Relaxed structures: R-3m Bi2Te3(0001) on Fm-3m Li2O(111)

4 cells of Bi2Te3(0001) on 7 of Li2O(111), with [11-20] along [2-31]; the film is strained by −2.8% and −2.8% in the plane and +3.2% along its normal. The learned potential PET-MAD placed the film on the substrate, for up to three pairs of terminations. DFT then relaxed up to 6 Å on each side of the interface, with the rest of the substrate held and the rest of the film rigid, and the same atoms of each slab alone.

The interface (24 Bi, 98 Li, 49 O and 36 Te atoms), relaxed in r2SCAN+rVV10:
207
Lattice="-1.6139 8.3859 0 -6.4555 -5.5906 0 0 0 64" pbc="T T F"
Li -6.454 -3.729 7.35
Li -4.84 -0.934 7.35
Li -1.612 -0.934 7.35
Li -6.454 1.861 7.35
Li -3.226 1.861 7.35
Li -4.84 4.656 7.35
Li -1.612 4.656 7.35
O -4.839 -2.797 7.978
O -6.453 -0.001 7.978
O -3.225 -0.001 7.978
O -8.067 2.794 7.978
O -4.839 2.794 7.978
O -1.611 2.794 7.978
O -3.225 5.589 7.978
Li -6.451 -1.863 8.636
Li -3.223 -1.863 8.636
Li -4.837 0.932 8.636
Li -1.61 0.932 8.636
Li -6.451 3.727 8.636
Li -3.223 3.727 8.636
Li -1.61 6.522 8.636
Li -4.841 -2.798 9.948
Li -6.455 -0.002 9.948
Li -3.227 -0.002 9.948
Li -4.841 2.793 9.948
Li -1.613 2.793 9.948
Li -3.227 5.588 9.948
Li -1.613 8.383 9.948
O -6.451 -1.864 10.605
O -3.223 -1.864 10.605
O -4.837 0.931 10.605
O -1.609 0.931 10.605
O -6.451 3.726 10.605
O -3.223 3.726 10.605
O -1.609 6.522 10.605
Li -6.454 -3.729 11.252
Li -4.84 -0.934 11.252
Li -1.613 -0.934 11.252
Li -6.454 1.862 11.252
Li -3.227 1.862 11.252
Li -4.84 4.657 11.252
Li -1.613 4.657 11.252
Li -6.455 -1.863 12.557
Li -3.228 -1.863 12.557
Li -4.842 0.932 12.557
Li -1.614 0.932 12.557
Li -6.455 3.727 12.557
Li -3.228 3.727 12.557
Li -1.614 6.522 12.557
O -6.455 -3.727 13.216
O -4.842 -0.932 13.216
O -1.614 -0.932 13.216
O -6.455 1.863 13.216
O -3.228 1.863 13.216
O -4.842 4.659 13.216
O -1.614 4.659 13.216
Li -4.842 -2.795 13.875
Li -6.455 0 13.875
Li -3.228 0 13.875
Li 0 0 13.875
Li -4.842 2.795 13.875
Li -1.614 2.795 13.875
Li -3.228 5.591 13.875
Li -6.455 -3.727 15.193
Li -4.842 -0.932 15.193
Li -1.614 -0.932 15.193
Li -6.455 1.863 15.193
Li -3.228 1.863 15.193
Li -4.842 4.659 15.193
Li -1.614 4.659 15.193
O -4.842 -2.795 15.851
O -6.455 0 15.851
O -3.228 0 15.851
O 0 0 15.851
O -4.842 2.795 15.851
O -1.614 2.795 15.851
O -3.228 5.591 15.851
Li -6.455 -1.863 16.51
Li -3.228 -1.863 16.51
Li -4.842 0.932 16.51
Li -1.614 0.932 16.51
Li -6.455 3.727 16.51
Li -3.228 3.727 16.51
Li -1.614 6.522 16.51
Li -4.842 -2.795 17.828
Li -6.455 0 17.828
Li -3.228 0 17.828
Li 0 0 17.828
Li -4.842 2.795 17.828
Li -1.614 2.795 17.828
Li -3.228 5.591 17.828
O -6.455 -1.863 18.487
O -3.228 -1.863 18.487
O -4.842 0.932 18.487
O -1.614 0.932 18.487
O -6.455 3.727 18.487
O -3.228 3.727 18.487
O -1.614 6.522 18.487
Li -6.455 -3.727 19.146
Li -4.842 -0.932 19.146
Li -1.614 -0.932 19.146
Li -6.455 1.863 19.146
Li -3.228 1.863 19.146
Li -4.842 4.659 19.146
Li -1.614 4.659 19.146
Li -6.456 -1.863 20.459
Li -3.227 -1.864 20.459
Li -4.841 0.932 20.459
Li -1.613 0.932 20.459
Li -6.455 3.726 20.459
Li -3.227 3.727 20.46
Li -1.615 6.523 20.46
O -6.454 -3.727 21.115
O -4.841 -0.931 21.114
O -1.614 -0.93 21.115
O -6.456 1.863 21.115
O -3.227 1.863 21.113
O -4.842 4.659 21.113
O -1.613 4.66 21.113
Li -4.843 -2.794 21.769
Li -6.454 0.001 21.77
Li -3.228 -0.001 21.769
Li 0 0.001 21.775
Li -4.843 2.794 21.773
Li -1.611 2.795 21.773
Li -3.229 5.593 21.773
Li -6.45 -3.727 23.101
Li -4.841 -0.931 23.098
Li -1.615 -0.927 23.1
Li -6.459 1.86 23.099
Li -3.225 1.859 23.092
Li -4.848 4.661 23.092
Li -1.611 4.665 23.092
O -4.838 -2.794 23.748
O -6.457 -0.003 23.748
O -3.23 0.004 23.748
O -4.843 2.793 23.744
O -1.61 2.796 23.744
O -3.23 5.594 23.744
O 0 0.001 23.76
Li -6.464 -1.86 24.399
Li -3.225 -1.87 24.401
Li -4.836 0.938 24.399
Li -1.607 0.944 24.406
Li -6.448 3.716 24.407
Li -3.228 3.728 24.36
Li -1.626 6.523 24.408
Te -5.624 -3.245 27.168
Te -2.37 -0.46 27.167
Te -6.413 0.967 27.168
Te -3.187 3.745 27.241
Bi -4.8 -0.904 28.942
Bi -1.559 1.878 28.975
Bi -5.621 3.284 28.974
Bi -2.377 6.097 28.975
Te -7.216 -1.382 31.049
Te -4.004 1.42 31.048
Te -4.797 5.625 31.049
Te -8.028 2.819 31.075
Bi -5.604 -3.229 33.156
Bi -2.377 -0.434 33.156
Bi -6.411 0.964 33.156
Bi -3.184 3.759 33.156
Te -4.799 -0.901 34.938
Te -1.571 1.894 34.938
Te -5.605 3.292 34.938
Te -2.378 6.087 34.938
Te -7.218 -1.365 38.046
Te -3.991 1.43 38.046
Te -8.025 2.827 38.046
Te -4.798 5.623 38.046
Bi -5.603 -3.228 39.825
Bi -2.375 -0.433 39.825
Bi -6.41 0.965 39.825
Bi -3.182 3.76 39.825
Te -4.796 -0.899 41.926
Te -1.568 1.896 41.926
Te -5.603 3.294 41.926
Te -2.375 6.089 41.926
Bi -7.218 -1.365 44.024
Bi -3.991 1.43 44.024
Bi -8.025 2.828 44.024
Bi -4.798 5.623 44.024
Te -5.605 -3.23 45.806
Te -2.378 -0.435 45.806
Te -6.412 0.963 45.806
Te -3.185 3.758 45.806
Te -4.798 -0.9 48.914
Te -1.57 1.896 48.914
Te -5.605 3.293 48.914
Te -2.377 6.089 48.914
Bi -7.217 -1.365 50.693
Bi -3.989 1.431 50.693
Bi -8.024 2.828 50.693
Bi -4.796 5.624 50.693
Te -5.6 -3.227 52.786
Te -2.373 -0.432 52.786
Te -6.407 0.966 52.786
Te -3.18 3.761 52.786
Bi -4.791 -0.898 54.901
Bi -1.563 1.898 54.901
Bi -5.598 3.295 54.901
Bi -2.37 6.091 54.901
Te -7.212 -1.365 56.671
Te -3.984 1.43 56.671
Te -8.019 2.828 56.671
Te -4.791 5.623 56.671

The strained slab of R-3m Bi2Te3(0001) alone (24 Bi and 36 Te atoms), relaxed in r2SCAN+rVV10:
60
Lattice="-1.6139 8.3859 0 -6.4555 -5.5906 0 0 0 43.2" pbc="T T F"
Te -5.605 -3.235 6.853
Te -2.377 -0.439 6.853
Te -6.412 0.958 6.853
Te -3.184 3.754 6.853
Bi -4.796 -0.907 8.623
Bi -1.568 1.889 8.623
Bi -5.603 3.286 8.623
Bi -2.375 6.082 8.623
Te -7.219 -1.372 10.74
Te -3.991 1.423 10.74
Te -8.026 2.821 10.74
Te -4.798 5.616 10.74
Bi -5.604 -3.236 12.832
Bi -2.377 -0.441 12.832
Bi -6.411 0.957 12.832
Bi -3.183 3.752 12.832
Te -4.798 -0.908 14.614
Te -1.571 1.887 14.614
Te -5.605 3.285 14.614
Te -2.378 6.08 14.614
Te -7.218 -1.373 17.722
Te -3.991 1.423 17.722
Te -8.025 2.82 17.722
Te -4.798 5.616 17.722
Bi -5.603 -3.235 19.501
Bi -2.375 -0.44 19.501
Bi -6.41 0.957 19.501
Bi -3.182 3.753 19.501
Te -4.796 -0.907 21.602
Te -1.568 1.889 21.602
Te -5.603 3.286 21.602
Te -2.375 6.082 21.602
Bi -7.218 -1.373 23.7
Bi -3.99 1.423 23.7
Bi -8.025 2.82 23.7
Bi -4.797 5.616 23.7
Te -5.605 -3.238 25.482
Te -2.378 -0.442 25.482
Te -6.412 0.955 25.482
Te -3.185 3.751 25.482
Te -4.798 -0.907 28.59
Te -1.57 1.888 28.59
Te -5.604 3.286 28.59
Te -2.377 6.081 28.59
Bi -7.217 -1.372 30.369
Bi -3.989 1.423 30.369
Bi -8.024 2.821 30.369
Bi -4.796 5.616 30.369
Te -5.6 -3.234 32.462
Te -2.373 -0.439 32.462
Te -6.407 0.959 32.462
Te -3.179 3.754 32.462
Bi -4.791 -0.905 34.577
Bi -1.563 1.89 34.577
Bi -5.598 3.288 34.577
Bi -2.37 6.083 34.577
Te -7.212 -1.372 36.347
Te -3.984 1.423 36.347
Te -8.019 2.821 36.347
Te -4.791 5.616 36.347
